Relaxed surfaces of In13Cd2Pt8LiCs (P4/nmm)

Miller indices refer to the conventional cell with roughly a = 4.5 Å, c = 53.3 Å. A slab's termination, or an adsorbate's site, needn't be the most stable one. Unless it was free, the lattice is the bulk crystal's, which may come from another functional.

A (001) slab (4 Cd, 2 Cs, 26 In, 2 Li and 16 Pt atoms), relaxed in r2SCAN+rVV10:
50
Lattice="4.5205 0 0 0 4.5205 0 0 0 67.3147" pbc="T T F"
Cs 2.26 0 8.103
Pt 0 2.26 9.762
Cd 0 0 11.255
Cd 2.26 2.26 11.255
Li 0 2.26 12.887
Pt 2.26 0 12.978
In 0 0 14.606
In 2.26 2.26 14.606
Pt 0 2.26 16.156
In 0 0 17.767
In 2.26 2.26 17.767
Pt 2.26 0 19.362
In 0 0 20.942
In 2.26 2.26 20.942
Pt 0 2.26 22.533
In 0 0 24.124
In 2.26 2.26 24.124
Pt 2.26 0 25.71
In 0 0 27.299
In 2.26 2.26 27.299
Pt 0 2.26 28.888
In 0 0 30.476
In 2.26 2.26 30.476
Pt 2.26 0 32.068
In 0 0 33.657
In 2.26 2.26 33.657
Pt 0 2.26 35.247
In 0 0 36.838
In 2.26 2.26 36.838
Pt 2.26 0 38.427
In 0 0 40.016
In 2.26 2.26 40.016
Pt 0 2.26 41.604
In 0 0 43.191
In 2.26 2.26 43.191
Pt 2.26 0 44.782
In 0 0 46.373
In 2.26 2.26 46.373
Pt 0 2.26 47.953
In 0 0 49.548
In 2.26 2.26 49.548
Pt 2.26 0 51.159
In 0 0 52.709
In 2.26 2.26 52.709
Pt 0 2.26 54.337
Li 2.26 0 54.427
Cd 0 0 56.06
Cd 2.26 2.26 56.06
Pt 2.26 0 57.552
Cs 0 2.26 59.212

A (001) slab with Cs2 beyond the crystal's formula (8 Cd, 6 Cs, 52 In, 4 Li and 32 Pt atoms), relaxed in r2SCAN+rVV10:
102
Lattice="6.3929 0 0 0 6.3929 0 0 0 72.2237" pbc="T T F"
Cs 4.795 4.795 6.265
Cs 4.795 1.598 10.522
Cs 1.598 4.795 10.522
Pt 4.795 4.795 12.174
Pt 1.598 1.598 12.263
Cd 3.212 3.212 13.698
Cd 6.377 3.212 13.698
Cd 3.212 6.377 13.698
Cd 6.377 6.377 13.698
Li 1.598 1.598 15.292
Pt 4.795 1.598 15.434
Pt 1.598 4.795 15.434
Li 4.795 4.795 15.362
In 0.004 0.004 17.059
In 3.192 0.004 17.059
In 0.004 3.192 17.059
In 3.192 3.192 17.059
Pt 1.598 1.598 18.615
Pt 4.795 4.795 18.598
In 3.198 3.198 20.218
In 6.391 3.198 20.218
In 3.198 6.391 20.218
In 6.391 6.391 20.218
Pt 4.795 1.598 21.819
Pt 1.598 4.795 21.819
In 0 0 23.393
In 3.197 0 23.393
In 0 3.197 23.393
In 3.197 3.197 23.393
Pt 1.598 1.598 24.985
Pt 4.795 4.795 24.986
In 0 0 26.575
In 3.196 0 26.575
In 0 3.196 26.575
In 3.196 3.196 26.575
Pt 4.795 1.598 28.161
Pt 1.598 4.795 28.161
In 0 0 29.756
In 3.196 0 29.756
In 0 3.196 29.756
In 3.196 3.196 29.756
Pt 1.598 1.598 31.346
Pt 4.795 4.795 31.346
In 0 0 32.933
In 3.196 0 32.933
In 0 3.196 32.933
In 3.196 3.196 32.933
Pt 4.795 1.598 34.525
Pt 1.598 4.795 34.524
In 0 0 36.112
In 3.196 0 36.112
In 0 3.196 36.112
In 3.196 3.196 36.112
Pt 1.598 1.598 37.699
Pt 4.795 4.795 37.699
In 0 0 39.29
In 3.196 0 39.29
In 0 3.197 39.29
In 3.196 3.197 39.29
Pt 4.795 1.598 40.878
Pt 1.598 4.795 40.878
In 0 0 42.468
In 3.196 0 42.468
In 0 3.196 42.468
In 3.196 3.196 42.468
Pt 1.598 1.598 44.062
Pt 4.795 4.795 44.063
In 0 0 45.649
In 3.196 0 45.649
In 0 3.197 45.649
In 3.196 3.197 45.649
Pt 4.795 1.598 47.237
Pt 1.598 4.795 47.239
In 0 0 48.83
In 3.197 0 48.83
In 0 3.196 48.83
In 3.197 3.196 48.83
Pt 1.598 1.598 50.404
Pt 4.795 4.795 50.404
In 3.198 0.002 52.006
In 6.391 0.002 52.006
In 3.198 3.195 52.006
In 6.391 3.195 52.006
Pt 4.795 1.598 53.625
Pt 1.598 4.795 53.609
In 0.004 3.201 55.165
In 3.192 3.201 55.165
In 0.004 6.389 55.165
In 3.192 6.389 55.165
Pt 1.598 1.598 56.79
Pt 4.795 4.795 56.79
Li 4.795 1.598 56.861
Li 1.598 4.795 56.932
Cd 3.212 0.016 58.525
Cd 6.377 0.016 58.525
Cd 3.212 3.181 58.525
Cd 6.377 3.181 58.525
Pt 4.795 1.598 60.05
Pt 1.598 4.795 59.96
Cs 1.598 1.598 61.702
Cs 4.795 4.795 61.701
Cs 4.795 1.598 65.959

A (001) slab with Cd2Cs2 beyond the crystal's formula (10 Cd, 6 Cs, 52 In, 4 Li and 32 Pt atoms), relaxed in r2SCAN+rVV10:
104
Lattice="6.3929 0 0 0 6.3929 0 0 0 72.2237" pbc="T T F"
Cs 1.598 1.598 7.952
Cd 4.795 4.795 9.234
Cs 4.795 1.598 10.761
Cs 1.598 4.795 10.761
Pt 4.795 4.795 12.022
Pt 1.598 1.598 12.236
Cd 3.228 3.228 13.707
Cd 6.361 3.228 13.707
Cd 3.228 6.361 13.707
Cd 6.361 6.361 13.707
Li 1.598 1.598 15.289
Pt 4.795 1.598 15.426
Pt 1.598 4.795 15.426
Li 4.795 4.795 15.395
In 0.006 0.006 17.063
In 3.191 0.006 17.063
In 0.006 3.191 17.063
In 3.191 3.191 17.063
Pt 1.598 1.598 18.615
Pt 4.795 4.795 18.596
In 3.198 3.199 20.218
In 6.391 3.199 20.218
In 3.198 6.391 20.218
In 6.391 6.391 20.218
Pt 4.795 1.598 21.819
Pt 1.598 4.795 21.819
In 0.001 0.001 23.393
In 3.196 0.001 23.393
In 0.001 3.196 23.393
In 3.196 3.196 23.393
Pt 1.598 1.598 24.988
Pt 4.795 4.795 24.983
In 3.197 3.197 26.575
In 6.392 3.197 26.575
In 3.197 6.392 26.575
In 6.392 6.392 26.575
Pt 4.795 1.598 28.161
Pt 1.598 4.795 28.162
In 3.197 0 29.756
In 6.392 0 29.756
In 3.197 3.197 29.756
In 6.392 3.197 29.756
Pt 1.598 1.598 31.343
Pt 4.795 4.795 31.347
In 0 0 32.933
In 3.196 0 32.933
In 0 3.196 32.933
In 3.196 3.196 32.933
Pt 4.795 1.598 34.525
Pt 1.598 4.795 34.523
In 0.001 0 36.112
In 3.196 0 36.112
In 0.001 3.196 36.112
In 3.196 3.196 36.112
Pt 1.598 1.598 37.7
Pt 4.795 4.795 37.699
In 0 0 39.291
In 3.196 0 39.291
In 0 3.197 39.291
In 3.196 3.197 39.291
Pt 4.795 1.598 40.877
Pt 1.598 4.795 40.881
In 3.197 0 42.468
In 6.392 0 42.468
In 3.197 3.196 42.468
In 6.392 3.196 42.468
Pt 1.598 1.598 44.062
Pt 4.795 4.795 44.063
In 3.197 0.001 45.649
In 6.392 0.001 45.649
In 3.197 3.196 45.649
In 6.392 3.196 45.649
Pt 4.795 1.598 47.24
Pt 1.598 4.795 47.235
In 0.001 -0.001 48.831
In 3.196 -0.001 48.831
In 0.001 3.197 48.831
In 3.196 3.197 48.831
Pt 1.598 1.598 50.405
Pt 4.795 4.795 50.405
In 3.198 0.002 52.005
In 6.391 0.002 52.005
In 3.198 3.194 52.005
In 6.391 3.194 52.005
Pt 4.795 1.598 53.628
Pt 1.598 4.795 53.609
In 0.006 3.202 55.161
In 3.191 3.202 55.161
In 0.006 6.387 55.161
In 3.191 6.387 55.161
Pt 1.598 1.598 56.798
Li 4.795 1.598 56.829
Pt 4.795 4.795 56.798
Li 1.598 4.795 56.935
Cd 3.228 0.032 58.516
Cd 6.361 0.032 58.516
Cd 3.228 3.165 58.516
Cd 6.361 3.165 58.516
Pt 1.598 4.795 59.988
Pt 4.795 1.598 60.202
Cs 1.598 1.598 61.463
Cs 4.795 4.795 61.463
Cd 4.795 1.598 62.989
Cs 1.598 4.795 64.272

A (001) slab with CsIn13LiPt6 beyond the crystal's formula (14 Cd, 8 Cs, 104 In, 8 Li and 62 Pt atoms), relaxed in r2SCAN+rVV10:
196
Lattice="6.3929 0 0 0 6.3929 0 0 0 120.7039" pbc="T T F"
Cs 4.776 1.677 8.291
Cs 1.52 4.814 8.291
Pt 1.603 1.594 9.749
Cd 3.172 0.026 11.371
Cd 0.055 0.101 11.405
Cd 3.097 3.143 11.405
Li 0.218 2.979 11.513
Li 4.849 4.741 12.906
Pt 4.777 1.622 12.996
Pt 1.576 4.813 12.996
In 0.023 0.049 14.594
In 3.165 0.032 14.591
In 0.042 3.156 14.551
In 3.149 3.174 14.594
Pt 4.798 4.792 16.098
Pt 1.601 1.596 16.201
In 6.382 3.208 17.737
In 3.21 3.206 17.751
In 3.211 6.379 17.751
In 6.384 6.38 17.751
Pt 4.799 1.599 19.343
Pt 1.598 4.792 19.343
In 0.002 0 20.928
In 3.196 0.001 20.928
In 0.002 3.196 20.927
In 3.197 3.195 20.928
Pt 1.599 1.598 22.522
Pt 4.794 4.796 22.515
In -0.001 0 24.109
In 3.197 0 24.11
In 3.198 3.198 24.109
In 6.392 3.198 24.108
Pt 4.795 1.599 25.696
Pt 1.598 4.795 25.696
In 0 0 27.288
In 3.198 0 27.287
In 0 3.197 27.287
In 3.198 3.198 27.288
Pt 1.599 1.598 28.875
Pt 4.796 4.794 28.88
In 0.001 0.001 30.465
In 3.197 0 30.465
In 0.001 3.196 30.466
In 3.197 3.196 30.465
Pt 4.795 1.598 32.055
Pt 1.599 4.795 32.055
In 0.001 0.001 33.644
In 3.196 0.001 33.644
In 0.001 3.197 33.644
In 3.197 3.196 33.644
Pt 1.599 1.599 35.232
Pt 4.795 4.795 35.229
In 0.001 0 36.822
In 3.197 0 36.822
In 0 3.197 36.822
In 3.197 3.197 36.822
Pt 4.795 1.599 38.411
Pt 1.599 4.795 38.411
In 0 0 40.001
In 3.197 0 40.001
In 0.001 3.196 40.001
In 3.197 3.197 40.001
Pt 1.599 1.598 41.596
Pt 4.795 4.795 41.596
In 0.001 0 43.181
In 3.197 0 43.181
In 0.001 3.196 43.182
In 3.197 3.196 43.181
Pt 4.795 1.598 44.77
Pt 1.599 4.795 44.77
In 0.001 0 46.361
In 3.197 0 46.362
In 0.001 3.197 46.362
In 3.197 3.196 46.361
Pt 1.599 1.598 47.935
Pt 4.795 4.795 47.935
In 0 0 49.537
In 3.197 0 49.537
In 0 3.196 49.537
In 3.197 3.197 49.537
Pt 4.795 1.598 51.149
Pt 1.598 4.795 51.149
In 0 0 52.695
In 3.197 0 52.695
In 0 3.197 52.695
In 3.196 3.197 52.695
Pt 1.598 1.598 54.329
Pt 4.795 4.795 54.329
Li 4.795 1.598 54.41
Li 1.598 4.795 54.41
Cd 0 0 56.051
Cd 3.197 0 56.051
Cd 0 3.197 56.051
Cd 3.196 3.197 56.051
Pt 4.795 1.598 57.56
Pt 1.598 4.795 57.56
Cs 1.598 1.599 59.13
Cs 4.795 4.795 59.13
Cs 4.795 1.598 61.574
Cs 1.598 4.794 61.574
Pt 1.598 1.598 63.144
Pt 4.795 4.794 63.143
Cd 0 0 64.653
Cd 3.196 0 64.652
Cd 0 3.196 64.652
Cd 3.196 3.196 64.652
Li 1.598 1.598 66.294
Li 4.794 4.794 66.294
Pt 4.794 1.598 66.375
Pt 1.598 4.794 66.375
In 0 0 68.009
In 3.196 0 68.009
In 0 3.196 68.009
In 3.196 3.196 68.009
Pt 1.598 1.598 69.555
Pt 4.795 4.795 69.555
In 0 0 71.167
In 3.196 0 71.167
In 0 3.196 71.167
In 3.196 3.197 71.167
Pt 4.794 1.598 72.769
Pt 1.598 4.795 72.769
In 0 0 74.342
In 3.196 0 74.342
In -0.001 3.196 74.342
In 3.196 3.196 74.342
Pt 1.598 1.598 75.934
Pt 4.794 4.795 75.934
In 3.196 0 77.523
In 6.392 0 77.523
In 3.196 3.197 77.522
In 6.392 3.196 77.523
Pt 4.794 1.598 79.108
Pt 1.597 4.795 79.108
In -0.001 0 80.703
In 3.196 0 80.703
In 0 3.196 80.703
In 3.196 3.196 80.703
Pt 1.598 1.598 82.293
Pt 4.794 4.794 82.293
In 0 0 83.882
In 3.196 0 83.882
In 0 3.196 83.882
In 3.196 3.196 83.881
Pt 4.794 1.598 85.475
Pt 1.598 4.794 85.472
In 3.195 -0.001 87.06
In 0 3.197 87.06
In 3.196 3.196 87.06
In 0 6.392 87.06
Pt 1.597 1.598 88.649
Pt 4.794 4.795 88.649
In -0.001 0 90.239
In 3.195 -0.001 90.239
In 0 3.197 90.239
In 3.195 3.197 90.238
Pt 4.794 1.598 91.824
Pt 1.597 4.795 91.829
In 3.197 0 93.416
In 6.392 0 93.417
In 3.196 3.196 93.417
In 6.392 3.195 93.416
Pt 1.598 1.598 95.008
Pt 4.794 4.794 95.008
In 3.197 0 96.595
In 6.392 0 96.594
In 3.197 3.195 96.596
In 6.392 3.195 96.595
Pt 4.795 1.597 98.189
Pt 1.597 4.795 98.182
In 3.194 0 99.776
In 3.195 3.197 99.777
In 6.392 3.198 99.776
In 0.001 6.391 99.776
Pt 1.598 1.601 101.361
Pt 4.791 4.794 101.361
In 3.205 0.013 102.953
In 6.378 0.014 102.953
In 3.207 3.185 102.967
In 6.379 3.187 102.953
Pt 1.595 4.796 104.503
Pt 4.792 1.6 104.606
In 0.048 3.219 106.11
In 3.173 6.344 106.11
In 0.031 6.361 106.113
In 3.155 3.237 106.153
Pt 1.621 1.58 107.708
Pt 4.812 4.771 107.708
Li 4.741 1.651 107.798
Li 2.978 3.414 109.191
Cd 0.1 3.25 109.299
Cd 3.142 6.292 109.299
Cd 0.025 6.367 109.333
Pt 1.593 4.799 110.955
Cs 1.677 1.579 112.413
Cs 4.814 4.716 112.413

A (001) slab with CsIn13LiPt4 beyond the crystal's formula (14 Cd, 8 Cs, 104 In, 8 Li and 60 Pt atoms), relaxed in r2SCAN+rVV10:
194
Lattice="6.3929 0 0 0 6.3929 0 0 0 120.7039" pbc="T T F"
Cs 4.808 1.68 8.326
Cs 1.554 4.825 8.303
Cd 3.291 3.36 11.416
Cd 3.292 6.284 11.365
Cd 6.205 6.269 11.415
Li 6.177 3.399 11.637
Li 1.56 1.611 12.882
Pt 4.744 1.635 12.982
Pt 1.547 4.834 12.983
In 3.183 3.267 14.597
In 6.311 3.264 14.558
In 3.19 6.385 14.601
In 6.306 6.39 14.599
Pt 1.555 1.624 16.092
Pt 4.752 4.819 16.218
In 6.367 3.204 17.745
In 3.139 0.038 17.759
In 6.37 0.035 17.754
In 3.143 3.202 17.754
Pt 4.758 1.618 19.347
Pt 1.559 4.812 19.348
In 3.158 0.019 20.935
In 6.357 0.02 20.934
In 3.156 3.212 20.934
In 6.359 3.211 20.934
Pt 1.563 1.613 22.53
Pt 4.759 4.811 22.518
In 3.163 0.014 24.113
In 6.358 0.013 24.115
In 3.164 3.211 24.115
In 6.357 3.212 24.113
Pt 4.762 1.611 25.702
Pt 1.565 4.808 25.702
In 3.166 0.01 27.292
In 6.36 0.012 27.293
In 3.164 3.209 27.293
In 6.362 3.208 27.292
Pt 1.568 1.608 28.882
Pt 4.765 4.805 28.884
In 3.167 0.009 30.472
In 6.365 0.007 30.471
In 3.169 3.204 30.471
In 6.363 3.206 30.472
Pt 4.768 1.605 32.06
Pt 1.572 4.801 32.06
In 3.173 0.004 33.65
In 6.367 0.006 33.65
In 3.171 3.202 33.65
In 6.369 3.2 33.65
Pt 1.575 1.602 35.237
Pt 4.772 4.798 35.238
In 3.175 0.003 36.828
In 6.372 0.002 36.829
In 3.176 3.198 36.829
In 6.371 3.2 36.829
Pt 4.775 1.6 38.418
Pt 1.579 4.796 38.418
In 3.179 0 40.007
In 6.374 0.001 40.007
In 3.178 3.198 40.007
In 6.375 3.196 40.007
Pt 1.581 1.598 41.601
Pt 4.778 4.794 41.601
In 3.181 0 43.187
In 3.182 3.194 43.187
In 6.377 3.196 43.187
In 6.378 6.391 43.187
Pt 4.781 1.596 44.775
Pt 1.585 4.793 44.775
In 3.184 3.195 46.367
In 6.381 3.193 46.367
In 3.185 6.389 46.367
In 6.381 6.391 46.367
Pt 1.588 1.595 47.941
Pt 4.784 4.792 47.941
In 3.187 3.193 49.543
In 6.384 3.194 49.542
In 3.187 6.39 49.543
In 6.384 6.389 49.543
Pt 4.787 1.595 51.155
Pt 1.59 4.791 51.155
In 3.189 3.194 52.7
In 6.386 3.193 52.7
In 3.189 6.389 52.7
In 6.386 6.39 52.7
Pt 1.592 1.595 54.334
Pt 4.788 4.791 54.335
Li 4.788 1.595 54.415
Li 1.592 4.791 54.415
Cd 3.191 3.193 56.056
Cd 6.387 3.194 56.056
Cd 3.191 6.39 56.056
Cd 6.387 6.39 56.056
Pt 4.79 1.595 57.565
Pt 1.593 4.792 57.565
Cs 1.597 1.596 59.133
Cs 4.792 4.792 59.133
Cs 4.801 1.597 61.571
Cs 1.603 4.794 61.571
Pt 1.607 1.598 63.139
Pt 4.803 4.794 63.139
Cd 0.009 0 64.648
Cd 3.205 0 64.648
Cd 0.009 3.196 64.648
Cd 3.205 3.196 64.648
Li 1.608 1.598 66.289
Li 4.805 4.795 66.289
Pt 4.805 1.598 66.369
Pt 1.608 4.795 66.37
In 0.01 0 68.004
In 3.207 0 68.004
In 0.01 3.196 68.004
In 3.207 3.197 68.004
Pt 1.609 1.598 69.549
Pt 4.806 4.795 69.549
In 0.012 -0.001 71.161
In 3.209 0.001 71.161
In 0.012 3.197 71.161
In 3.209 3.196 71.161
Pt 4.808 1.598 72.763
Pt 1.612 4.795 72.763
In 0.015 0 74.337
In 0.015 3.195 74.337
In 3.211 3.197 74.337
In 3.212 6.392 74.337
Pt 1.614 1.597 75.929
Pt 4.811 4.794 75.929
In 0.017 3.196 77.517
In 3.214 3.194 77.517
In 0.018 6.391 77.517
In 3.214 6.392 77.517
Pt 4.813 1.596 79.103
Pt 1.617 4.793 79.103
In 0.02 3.193 80.697
In 3.216 3.194 80.697
In 0.02 6.391 80.697
In 3.217 6.389 80.697
Pt 1.619 1.595 82.286
Pt 4.816 4.791 82.286
In 0.022 3.193 83.875
In 3.219 3.192 83.875
In 0.023 6.388 83.876
In 3.218 6.389 83.875
Pt 4.818 1.593 85.466
Pt 1.621 4.79 85.467
In 0.025 3.19 87.054
In 3.221 3.191 87.054
In 0.024 6.388 87.054
In 3.222 6.386 87.054
Pt 1.624 1.591 88.643
Pt 4.82 4.787 88.643
In 0.026 3.189 90.233
In 3.225 3.187 90.232
In 0.028 6.384 90.232
In 3.223 6.385 90.233
Pt 4.823 1.588 91.82
Pt 1.627 4.784 91.822
In 0.03 3.184 93.411
In 3.226 3.186 93.412
In 0.029 6.383 93.412
In 3.227 6.382 93.411
Pt 1.629 1.586 95.002
Pt 4.825 4.782 95.002
In 0.03 3.183 96.589
In 3.229 3.183 96.591
In 0.031 6.381 96.591
In 3.228 6.381 96.59
Pt 4.827 1.584 98.186
Pt 1.63 4.781 98.174
In 0.036 3.183 99.77
In 3.227 3.184 99.77
In 0.035 6.376 99.769
In 3.228 6.375 99.77
Pt 1.633 1.584 101.356
Pt 4.827 4.777 101.357
In 0.052 6.358 102.945
In 0.049 3.195 102.95
In 3.218 3.193 102.959
In 3.216 6.361 102.95
Pt 4.833 1.578 104.486
Pt 1.637 4.773 104.612
In 0.002 0.013 106.103
In 3.279 0.008 106.106
In 0.009 3.131 106.107
In 3.274 3.134 106.146
Pt 1.645 1.565 107.722
Pt 4.842 4.764 107.722
Li 1.629 4.783 107.823
Li 3.409 3 109.067
Cd 3.377 0.125 109.289
Cd 6.294 0.115 109.339
Cd 6.289 3.035 109.288
Cs 1.655 1.592 112.394
Cs 4.796 4.735 112.386

A (001) slab with Cd4In26Li2Pt12 beyond the crystal's formula (16 Cd, 6 Cs, 104 In, 8 Li and 60 Pt atoms), relaxed in r2SCAN+rVV10:
194
Lattice="6.3929 0 0 0 6.3929 0 0 0 120.7039" pbc="T T F"
Cs 4.795 1.598 8.195
Cd 0.028 3.224 11.227
Cd 3.169 3.224 11.227
Cd 0.028 6.365 11.227
Cd 3.169 6.365 11.227
Li 1.598 1.598 12.884
Pt 4.795 1.598 12.894
Li 4.795 4.795 12.884
Pt 1.598 4.795 12.97
In 3.206 0.009 14.594
In 6.384 0.009 14.594
In 3.206 3.187 14.594
In 6.384 3.187 14.594
Pt 1.598 1.598 16.136
Pt 4.795 4.795 16.136
In 3.198 0.001 17.751
In 6.392 0.001 17.751
In 3.198 3.195 17.751
In 6.392 3.195 17.751
Pt 1.598 4.795 19.345
Pt 4.795 1.598 19.351
In 0 0 20.933
In 3.196 0 20.933
In 0 3.197 20.933
In 3.196 3.197 20.933
Pt 1.598 1.598 22.522
Pt 4.795 4.795 22.522
In 0 0 24.111
In 3.196 0 24.111
In 0 3.197 24.111
In 3.196 3.197 24.111
Pt 4.795 1.598 25.699
Pt 1.598 4.795 25.699
In 0 0 27.289
In 3.196 0 27.289
In 0 3.196 27.289
In 3.196 3.196 27.289
Pt 1.598 1.598 28.882
Pt 4.795 4.795 28.882
In 0 0 30.471
In 3.196 0 30.471
In 0 3.197 30.471
In 3.196 3.197 30.471
Pt 4.795 1.598 32.061
Pt 1.598 4.795 32.061
In 0 0 33.65
In 3.197 0 33.65
In 0 3.196 33.65
In 3.197 3.196 33.65
Pt 1.598 1.598 35.238
Pt 4.795 4.795 35.238
In 0 0 36.83
In 3.196 0 36.83
In 0 3.196 36.83
In 3.196 3.196 36.83
Pt 4.795 1.598 38.42
Pt 1.598 4.795 38.42
In 0 0 40.008
In 3.196 0 40.008
In 0 3.196 40.008
In 3.196 3.196 40.008
Pt 1.598 1.598 41.603
Pt 4.795 4.795 41.603
In 0 0 43.189
In 3.196 0 43.189
In 0 3.196 43.189
In 3.196 3.196 43.189
Pt 4.795 1.598 44.776
Pt 1.598 4.795 44.776
In 0 0 46.368
In 3.196 0 46.368
In 0 3.196 46.368
In 3.196 3.196 46.368
Pt 1.598 1.598 47.941
Pt 4.795 4.795 47.941
In 0 0 49.543
In 3.196 0 49.543
In 0 3.196 49.543
In 3.196 3.196 49.543
Pt 4.795 1.598 51.155
Pt 1.598 4.795 51.155
In 0 0 52.7
In 3.196 0 52.7
In 0 3.196 52.7
In 3.196 3.196 52.7
Pt 1.598 1.598 54.334
Pt 4.795 4.795 54.334
Li 4.795 1.598 54.415
Li 1.598 4.795 54.415
Cd 0 0 56.056
Cd 3.196 0 56.056
Cd 0 3.196 56.056
Cd 3.196 3.196 56.056
Pt 4.795 1.598 57.565
Pt 1.598 4.795 57.565
Cs 1.598 1.598 59.133
Cs 4.795 4.795 59.133
Cs 4.795 1.598 61.571
Cs 1.598 4.795 61.571
Pt 1.598 1.598 63.139
Pt 4.795 4.795 63.139
Cd 0 0 64.648
Cd 3.196 0 64.648
Cd 0 3.196 64.648
Cd 3.196 3.196 64.648
Li 1.598 1.598 66.289
Li 4.795 4.795 66.289
Pt 4.795 1.598 66.37
Pt 1.598 4.795 66.37
In 0 0 68.004
In 3.196 0 68.004
In 0 3.196 68.004
In 3.196 3.196 68.004
Pt 1.598 1.598 69.549
Pt 4.795 4.795 69.549
In 0 0 71.161
In 3.196 0 71.161
In 0 3.196 71.161
In 3.196 3.196 71.161
Pt 4.795 1.598 72.763
Pt 1.598 4.795 72.763
In 0 0 74.336
In 3.196 0 74.336
In 0 3.196 74.336
In 3.196 3.196 74.336
Pt 1.598 1.598 75.928
Pt 4.795 4.795 75.928
In 0 0 77.515
In 3.196 0 77.515
In 0 3.196 77.515
In 3.196 3.196 77.515
Pt 4.795 1.598 79.101
Pt 1.598 4.795 79.101
In 0 0 80.696
In 3.196 0 80.696
In 0 3.196 80.696
In 3.196 3.196 80.696
Pt 1.598 1.598 82.284
Pt 4.795 4.795 82.284
In 0 0 83.874
In 3.196 0 83.874
In 0 3.196 83.874
In 3.196 3.196 83.874
Pt 4.795 1.598 85.466
Pt 1.598 4.795 85.466
In 0 0 87.054
In 3.197 0 87.054
In 0 3.197 87.054
In 3.197 3.197 87.054
Pt 1.598 1.598 88.642
Pt 4.795 4.795 88.643
In 0 0 90.233
In 3.196 0 90.233
In 0 3.196 90.233
In 3.196 3.196 90.233
Pt 4.795 1.598 91.822
Pt 1.598 4.795 91.822
In 0 0 93.415
In 3.196 0 93.415
In 0 3.196 93.415
In 3.196 3.196 93.415
Pt 1.598 1.598 95.005
Pt 4.795 4.795 95.005
In 0 0 96.593
In 3.196 0 96.593
In 0 3.196 96.593
In 3.196 3.196 96.593
Pt 4.795 1.598 98.182
Pt 1.598 4.795 98.182
In 0 0 99.771
In 3.196 0 99.771
In 0 3.196 99.771
In 3.196 3.196 99.771
Pt 1.598 1.598 101.359
Pt 4.795 4.795 101.353
In 3.198 3.198 102.953
In 6.392 3.198 102.953
In 3.198 6.392 102.953
In 6.392 6.392 102.953
Pt 4.795 1.598 104.568
Pt 1.598 4.795 104.568
In 3.206 3.206 106.11
In 6.384 3.206 106.11
In 3.206 6.384 106.11
In 6.384 6.384 106.11
Pt 1.598 1.598 107.734
Li 4.795 1.598 107.82
Li 1.598 4.795 107.82
Pt 4.795 4.795 107.81
Cd 0.028 0.028 109.477
Cd 3.169 0.028 109.477
Cd 0.028 3.169 109.477
Cd 3.169 3.169 109.477
Cs 4.795 4.795 112.509

A (001) slab with Cd6CsIn3LiPt4 beyond the crystal's formula (12 Cd, 4 Cs, 42 In, 4 Li and 28 Pt atoms), relaxed in r2SCAN+rVV10:
90
Lattice="4.5205 0 0 0 4.5205 0 0 0 110.4446" pbc="T T F"
Cd 0 0 8.289
Cd 2.26 2.26 8.289
Pt 0 2.26 9.81
In 0 0 11.428
In 2.26 2.26 11.428
Pt 2.26 0 13.007
In 0 0 14.59
In 2.26 2.26 14.59
Pt 0 2.26 16.166
In 0 0 17.754
In 2.26 2.26 17.754
Pt 2.26 0 19.369
In 0 0 20.918
In 2.26 2.26 20.918
Pt 0 2.26 22.548
Li 2.26 0 22.622
Cd 0 0 24.259
Cd 2.26 2.26 24.259
Pt 2.26 0 25.774
Cs 0 2.26 27.335
Cs 2.26 0 29.771
Pt 0 2.26 31.33
Cd 0 0 32.844
Cd 2.26 2.26 32.844
Li 0 2.26 34.48
Pt 2.26 0 34.557
In 0 0 36.188
In 2.26 2.26 36.188
Pt 0 2.26 37.731
In 0 0 39.343
In 2.26 2.26 39.343
Pt 2.26 0 40.937
In 0 0 42.512
In 2.26 2.26 42.512
Pt 0 2.26 44.103
In 0 0 45.694
In 2.26 2.26 45.694
Pt 2.26 0 47.279
In 0 0 48.868
In 2.26 2.26 48.868
Pt 0 2.26 50.456
In 0 0 52.042
In 2.26 2.26 52.042
Pt 2.26 0 53.634
In 0 0 55.222
In 2.26 2.26 55.222
Pt 0 2.26 56.811
In 0 0 58.402
In 2.26 2.26 58.402
Pt 2.26 0 59.989
In 0 0 61.577
In 2.26 2.26 61.577
Pt 0 2.26 63.166
In 0 0 64.751
In 2.26 2.26 64.751
Pt 2.26 0 66.342
In 0 0 67.932
In 2.26 2.26 67.932
Pt 0 2.26 69.507
In 0 0 71.102
In 2.26 2.26 71.102
Pt 2.26 0 72.714
In 0 0 74.257
In 2.26 2.26 74.257
Pt 0 2.26 75.888
Li 2.26 0 75.964
Cd 0 0 77.601
Cd 2.26 2.26 77.601
Pt 2.26 0 79.115
Cs 0 2.26 80.673
Cs 2.26 0 83.11
Pt 0 2.26 84.671
Cd 0 0 86.186
Cd 2.26 2.26 86.186
Li 0 2.26 87.823
Pt 2.26 0 87.896
In 0 0 89.527
In 2.26 2.26 89.527
Pt 0 2.26 91.076
In 0 0 92.691
In 2.26 2.26 92.691
Pt 2.26 0 94.278
In 0 0 95.855
In 2.26 2.26 95.855
Pt 0 2.26 97.438
In 0 0 99.017
In 2.26 2.26 99.017
Pt 2.26 0 100.635
Cd 0 0 102.155
Cd 2.26 2.26 102.155
